Relaxed structures from a DFT study of these cases:
- a parallel bilayer of H-MoTe2 in AbA BcB stacking; at -1% biaxial strain, sites lettered from the bottom, anions in capitals
- a parallel bilayer of H-MoTe2 midway between AbA BcB and AbA CaC stacking; at -1% biaxial strain, sites lettered from the bottom, anions in capitals
- a parallel bilayer of H-MoTe2 in AbA AbA stacking; at -1% biaxial strain, sites lettered from the bottom, anions in capitals
- a parallel bilayer of H-MoTe2 sliding from AbA BcB to AbA CaC stacking; at -1% biaxial strain, sites lettered from the bottom, anions in capitals
- a parallel bilayer of H-MoTe2 with its upper layer shifted 1/6 of the cell's long diagonal from AbA AbA stacking; at -1% biaxial strain, sites lettered from the bottom, anions in capitals
- a parallel bilayer of H-MoTe2 with its upper layer shifted 5/12 of the cell's long diagonal from AbA AbA stacking; at -1% biaxial strain, sites lettered from the bottom, anions in capitals

They can include metastable forms, forms that only their symmetry keeps from distorting, and reference structures, such as a clean host or a free molecule. Many lattices were held, and may come from another functional.

A free-standing sheet (1 Mo and 2 Te atoms), relaxed in r2SCAN+rVV10:
3
Lattice="3.0318 -1.7504 0 3.0318 1.7504 0 0 0 18" pbc="T T F"
Te 0 0 7.189
Mo 2.021 0 9
Te 0 0 10.811

A free-standing sheet (2 Mo and 4 Te atoms), relaxed in r2SCAN+rVV10:
6
Lattice="3.0318 -1.7504 0 3.0318 1.7504 0 0 0 25" pbc="T T F"
Te 0 0 6.739
Mo 2.021 0 8.55
Te 0 0 10.362
Te 0 0 14.638
Mo 2.021 0 16.45
Te 0 0 18.261

A free-standing sheet (2 Mo and 4 Te atoms), relaxed in r2SCAN+rVV10 with the layers' lateral shift held:
6
Lattice="3.0318 -1.7504 0 3.0318 1.7504 0 0 0 25" pbc="T T F"
Te 0.004 0 6.881
Mo 2.022 0 8.692
Te 6.06 0 10.505
Te 1.014 0 14.496
Mo 3.031 0 16.308
Te 1.007 0 18.119

A free-standing sheet (2 Mo and 4 Te atoms), relaxed in r2SCAN+rVV10:
6
Lattice="3.0318 -1.7504 0 3.0318 1.7504 0 0 0 25" pbc="T T F"
Te 0 0 7.079
Mo 2.021 0 8.889
Te 0 0 10.703
Te 2.021 0 14.298
Mo 4.042 0 16.11
Te 2.021 0 17.921

A free-standing sheet (2 Mo and 4 Te atoms), relaxed in r2SCAN+rVV10 with the layers' lateral shift held:
6
Lattice="3.0318 -1.7504 0 3.0318 1.7504 0 0 0 25" pbc="T T F"
Te 6.062 0 7.042
Mo 2.021 0 8.853
Te 0.002 0 10.666
Te 2.525 0 14.335
Mo 4.548 0 16.147
Te 2.528 0 17.958

A free-standing sheet (2 Mo and 4 Te atoms), relaxed in r2SCAN+rVV10 with the layers' lateral shift held:
6
Lattice="3.0318 -1.7504 0 3.0318 1.7504 0 0 0 25" pbc="T T F"
Te 0 0 7.015
Mo 2.021 0 8.826
Te 0 0 10.639
Te 3.032 0 14.361
Mo 5.053 0 16.174
Te 3.031 0 17.985

A free-standing sheet (1 Mo and 2 Te atoms), relaxed in r2SCAN+rVV10:
3
Lattice="3.0106 -1.7504 0 3.0106 1.7504 0 0 0 18" pbc="T T F"
Te 6.02 0 7.184
Mo 2.009 0 9
Te 6.02 0 10.816

A free-standing sheet (1 Mo and 2 Te atoms), relaxed in r2SCAN+rVV10:
3
Lattice="3.053 -1.7504 0 3.053 1.7504 0 0 0 18" pbc="T T F"
Te 0.001 0 7.194
Mo 2.033 0 9
Te 0.001 0 10.806

A free-standing sheet (1 Mo and 2 Te atoms), relaxed in rev-vdW-DF2:
3
Lattice="3.0204 -1.7438 0 3.0204 1.7438 0 0 0 18" pbc="T T F"
Te 0 0 7.171
Mo 2.014 0 9
Te 0 0 10.829

A free-standing sheet (2 Mo and 4 Te atoms), relaxed in rev-vdW-DF2:
6
Lattice="3.0204 -1.7438 0 3.0204 1.7438 0 0 0 25" pbc="T T F"
Te 0 0 6.753
Mo 2.014 0 8.582
Te 0 0 10.414
Te 0 0 14.586
Mo 2.014 0 16.418
Te 0 0 18.247

A free-standing sheet (2 Mo and 4 Te atoms), relaxed in rev-vdW-DF2 with the layers' lateral shift held:
6
Lattice="3.0204 -1.7438 0 3.0204 1.7438 0 0 0 25" pbc="T T F"
Te 0.004 0 6.891
Mo 2.014 0 8.72
Te 6.036 0 10.552
Te 1.011 0 14.448
Mo 3.02 0 16.28
Te 1.003 0 18.109

A free-standing sheet (2 Mo and 4 Te atoms), relaxed in rev-vdW-DF2:
6
Lattice="3.0204 -1.7438 0 3.0204 1.7438 0 0 0 25" pbc="T T F"
Te 0 0 7.107
Mo 2.014 0 8.935
Te 0 0 10.768
Te 2.014 0 14.233
Mo 4.027 0 16.064
Te 2.014 0 17.893

A free-standing sheet (2 Mo and 4 Te atoms), relaxed in rev-vdW-DF2 with the layers' lateral shift held:
6
Lattice="3.0204 -1.7438 0 3.0204 1.7438 0 0 0 25" pbc="T T F"
Te 6.038 0 7.067
Mo 2.014 0 8.895
Te 0.002 0 10.727
Te 2.515 0 14.273
Mo 4.531 0 16.104
Te 2.519 0 17.934

A free-standing sheet (2 Mo and 4 Te atoms), relaxed in rev-vdW-DF2 with the layers' lateral shift held:
6
Lattice="3.0204 -1.7438 0 3.0204 1.7438 0 0 0 25" pbc="T T F"
Te -0.001 0 7.034
Mo 2.014 0 8.862
Te 0 0 10.695
Te 3.021 0 14.305
Mo 5.034 0 16.138
Te 3.02 0 17.966

A free-standing sheet (1 Mo and 2 Te atoms), relaxed in rev-vdW-DF2:
3
Lattice="2.9992 -1.7438 0 2.9992 1.7438 0 0 0 18" pbc="T T F"
Te 5.997 0 7.166
Mo 2.002 0 9
Te 5.997 0 10.834

A free-standing sheet (1 Mo and 2 Te atoms), relaxed in rev-vdW-DF2:
3
Lattice="3.0415 -1.7438 0 3.0415 1.7438 0 0 0 18" pbc="T T F"
Te 0.001 0 7.176
Mo 2.025 0 9
Te 0.001 0 10.824

A free-standing sheet (1 Mo and 2 Te atoms), relaxed in optB86b-vdW:
3
Lattice="3.0166 -1.7416 0 3.0166 1.7416 0 0 0 18" pbc="T T F"
Te 0 0 7.17
Mo 2.011 0 9
Te 0 0 10.83

A free-standing sheet (2 Mo and 4 Te atoms), relaxed in optB86b-vdW:
6
Lattice="3.0166 -1.7416 0 3.0166 1.7416 0 0 0 25" pbc="T T F"
Te 0 0 6.751
Mo 2.011 0 8.58
Te 0 0 10.413
Te 0 0 14.587
Mo 2.011 0 16.42
Te 0 0 18.249

A free-standing sheet (2 Mo and 4 Te atoms), relaxed in optB86b-vdW with the layers' lateral shift held:
6
Lattice="3.0166 -1.7416 0 3.0166 1.7416 0 0 0 25" pbc="T T F"
Te 0.004 0 6.885
Mo 2.011 0 8.715
Te 6.029 0 10.548
Te 1.009 0 14.452
Mo 3.016 0 16.285
Te 1.002 0 18.115

A free-standing sheet (2 Mo and 4 Te atoms), relaxed in optB86b-vdW:
6
Lattice="3.0166 -1.7416 0 3.0166 1.7416 0 0 0 25" pbc="T T F"
Te 0 0 7.103
Mo 2.011 0 8.931
Te 0 0 10.765
Te 2.011 0 14.236
Mo 4.022 0 16.067
Te 2.011 0 17.898

A free-standing sheet (2 Mo and 4 Te atoms), relaxed in optB86b-vdW with the layers' lateral shift held:
6
Lattice="3.0166 -1.7416 0 3.0166 1.7416 0 0 0 25" pbc="T T F"
Te 6.031 0 7.062
Mo 2.011 0 8.891
Te 0.002 0 10.724
Te 2.512 0 14.276
Mo 4.525 0 16.108
Te 2.515 0 17.938

A free-standing sheet (2 Mo and 4 Te atoms), relaxed in optB86b-vdW with the layers' lateral shift held:
6
Lattice="3.0166 -1.7416 0 3.0166 1.7416 0 0 0 25" pbc="T T F"
Te -0.001 0 7.029
Mo 2.011 0 8.858
Te 0 0 10.691
Te 3.017 0 14.309
Mo 5.028 0 16.142
Te 3.016 0 17.971

A free-standing sheet (1 Mo and 2 Te atoms), relaxed in optB86b-vdW:
3
Lattice="2.9954 -1.7416 0 2.9954 1.7416 0 0 0 18" pbc="T T F"
Te 5.99 0 7.165
Mo 1.999 0 9
Te 5.99 0 10.835

A free-standing sheet (1 Mo and 2 Te atoms), relaxed in optB86b-vdW:
3
Lattice="3.0377 -1.7416 0 3.0377 1.7416 0 0 0 18" pbc="T T F"
Te 0.001 0 7.175
Mo 2.023 0 9
Te 0.001 0 10.825

A free-standing sheet (1 Mo and 2 Te atoms), relaxed in LDA:
3
Lattice="2.9705 -1.715 0 2.9705 1.715 0 0 0 18" pbc="T T F"
Te 0 0 7.186
Mo 1.98 0 9
Te 0 0 10.814

A free-standing sheet (2 Mo and 4 Te atoms), relaxed in LDA:
6
Lattice="2.9705 -1.715 0 2.9705 1.715 0 0 0 25" pbc="T T F"
Te 0 0 6.765
Mo 1.98 0 8.579
Te 0 0 10.395
Te 0 0 14.605
Mo 1.98 0 16.421
Te 0 0 18.235

A free-standing sheet (2 Mo and 4 Te atoms), relaxed in LDA with the layers' lateral shift held:
6
Lattice="2.9705 -1.715 0 2.9705 1.715 0 0 0 25" pbc="T T F"
Te 0.003 0 6.928
Mo 1.98 0 8.742
Te 5.938 0 10.559
Te 0.993 0 14.441
Mo 2.97 0 16.258
Te 0.987 0 18.072

A free-standing sheet (2 Mo and 4 Te atoms), relaxed in LDA:
6
Lattice="2.9705 -1.715 0 2.9705 1.715 0 0 0 25" pbc="T T F"
Te 0 0 7.189
Mo 1.98 0 9.002
Te 0 0 10.821
Te 1.98 0 14.18
Mo 3.961 0 15.996
Te 1.98 0 17.811

A free-standing sheet (2 Mo and 4 Te atoms), relaxed in LDA with the layers' lateral shift held:
6
Lattice="2.9705 -1.715 0 2.9705 1.715 0 0 0 25" pbc="T T F"
Te 5.938 0 7.138
Mo 1.98 0 8.951
Te 0.003 0 10.77
Te 2.474 0 14.231
Mo 4.456 0 16.048
Te 2.477 0 17.862

A free-standing sheet (2 Mo and 4 Te atoms), relaxed in LDA with the layers' lateral shift held:
6
Lattice="2.9705 -1.715 0 2.9705 1.715 0 0 0 25" pbc="T T F"
Te 5.94 0 7.098
Mo 1.98 0 8.912
Te 0.001 0 10.73
Te 2.971 0 14.27
Mo 4.951 0 16.088
Te 2.97 0 17.902

A free-standing sheet (1 Mo and 2 Te atoms), relaxed in LDA:
3
Lattice="2.9497 -1.715 0 2.9497 1.715 0 0 0 18" pbc="T T F"
Te 5.898 0 7.181
Mo 1.969 0 9
Te 5.898 0 10.819

A free-standing sheet (1 Mo and 2 Te atoms), relaxed in LDA:
3
Lattice="2.9913 -1.715 0 2.9913 1.715 0 0 0 18" pbc="T T F"
Te 0.001 0 7.19
Mo 1.992 0 9
Te 0.001 0 10.81

A free-standing sheet (2 Mo and 4 Te atoms), relaxed in r2SCAN+rVV10 with the layers' lateral shift held:
6
Lattice="3.0318 -1.7504 0 3.0318 1.7504 0 0 0 25" pbc="T T F"
Te 3.032 1.746 6.957
Mo 2.021 0 8.768
Te 3.032 -1.746 10.58
Te 3.032 0.433 14.42
Mo 5.053 0.438 16.232
Te 3.032 0.442 18.043
